Relaxed point defects in BaSrYCu4O8 (Amm2)

Each is one defect in a periodic cell, named by the atoms that it adds and removes. Nearby atoms may have rearranged, and its site needn't be the most stable one. Unless it was free, the lattice is the bulk crystal's, which may come from another functional.

One O vacancy (Ba8Cu32O63Sr8Y8, net moment 0.3 μB), relaxed in r2SCAN:
119
Lattice="0 1.922 13.4038 -7.6029 -5.7657 13.4038 7.6029 -5.7657 13.4038" pbc="T T T"
Y -0.004 0.002 3.705
O -0.002 -1.921 5.168
Cu -1.902 -1.92 5.378
Cu 1.901 -1.92 5.403
Sr 0.001 0.004 7.26
O -1.909 -1.919 7.511
O 1.901 -1.913 7.475
Cu -1.893 -1.92 9.32
Cu 1.901 -1.919 9.339
O -1.888 -3.842 9.428
O 1.901 -3.802 9.392
Cu 1.901 -3.767 11.212
O -1.872 -1.921 11.189
Cu -1.897 -3.845 11.313
O 1.901 -3.683 13.008
O 1.901 -0.157 13.016
O -1.926 -3.861 13.141
Ba 0.024 -5.733 13.394
Ba 3.778 -5.733 13.394
Ba -3.801 -1.921 13.43
Ba 0.023 1.891 13.396
Ba -0.027 -1.921 13.481
Cu -5.702 -3.847 15.455
Cu -1.906 -3.847 15.458
Cu 1.901 -3.833 15.506
Cu 5.708 -3.847 15.458
Cu -1.906 0.005 15.458
Cu 1.901 -0.009 15.506
O -5.702 -5.776 15.675
O -1.901 -5.765 15.694
O 1.901 -5.754 15.669
O 5.702 -5.765 15.694
O -3.807 -3.846 15.701
O -0.001 -3.838 15.7
O 3.803 -3.838 15.7
O -1.904 -1.921 15.701
O 1.901 -1.921 15.742
O -0.002 -0.004 15.704
Y -3.798 -5.763 17.108
Y -0.002 -5.766 17.105
Y 3.803 -5.766 17.105
Y -3.804 -1.921 17.114
Y -0.009 -1.922 17.136
Y 3.81 -1.922 17.136
O -3.799 -7.687 18.572
O 0 -7.686 18.558
O 3.802 -7.686 18.558
O -5.702 -5.765 18.566
O -1.9 -5.765 18.569
O 1.901 -5.762 18.56
O 5.701 -5.765 18.569
O -3.803 -3.845 18.569
O 0 -3.844 18.571
O 3.801 -3.844 18.571
O -1.906 -1.921 18.582
O 1.901 -1.921 18.607
Cu -1.899 -7.686 18.781
Cu 1.901 -7.686 18.768
Cu -5.702 -3.846 18.783
Cu -1.902 -3.844 18.784
Cu 1.901 -3.844 18.787
Cu 5.704 -3.844 18.784
Sr -3.803 -5.762 20.664
Sr 0.003 -5.765 20.656
Sr 3.799 -5.765 20.656
Sr -3.804 -1.922 20.658
Sr 0.005 -1.924 20.675
Sr 3.797 -1.924 20.675
O -1.892 -7.685 20.915
O 1.901 -7.686 20.895
O -5.702 -3.856 20.931
O -1.901 -3.844 20.913
O 1.901 -3.839 20.933
O 5.702 -3.844 20.913
Cu -1.908 -7.686 22.723
Cu 1.901 -7.688 22.699
Cu -5.702 -3.851 22.748
Cu -1.901 -3.843 22.72
Cu 1.901 -3.838 22.749
Cu 5.702 -3.843 22.72
O -1.913 -9.608 22.832
O 1.901 -9.61 22.814
O -5.702 -5.804 22.804
O -1.912 -5.766 22.833
O 1.901 -5.766 22.815
O 5.713 -5.766 22.833
O -1.93 -7.687 24.593
O 1.901 -7.688 24.565
Cu -5.702 -5.84 24.623
O 1.901 -3.941 24.614
O -1.901 -3.843 24.585
O 5.702 -3.843 24.585
O -5.702 -3.746 24.614
Cu -1.904 -9.61 24.717
Cu 1.901 -9.585 24.699
Cu -1.904 -5.764 24.717
Cu 1.901 -5.79 24.699
Cu 5.706 -5.764 24.717
O -1.876 -9.626 26.545
O 1.901 -9.604 26.525
O 1.901 -5.771 26.525
O -1.876 -5.748 26.545
O 5.677 -5.748 26.545
Ba -0.001 -7.687 26.834
Ba -3.825 -3.875 26.8
Ba -3.774 -7.687 26.885
Cu -1.895 -5.761 28.861
Cu 1.901 -5.762 28.857
O 0.006 -9.611 29.105
O -1.897 -7.687 29.105
O 1.901 -7.687 29.093
O -3.8 -5.769 29.107
O 0.006 -5.763 29.1
O 3.796 -5.763 29.1
Y 0.003 -7.687 30.518
O 0.001 -9.611 31.972
O -1.896 -7.687 31.986
O 1.901 -7.691 31.978
Sr 0.003 -7.688 34.061
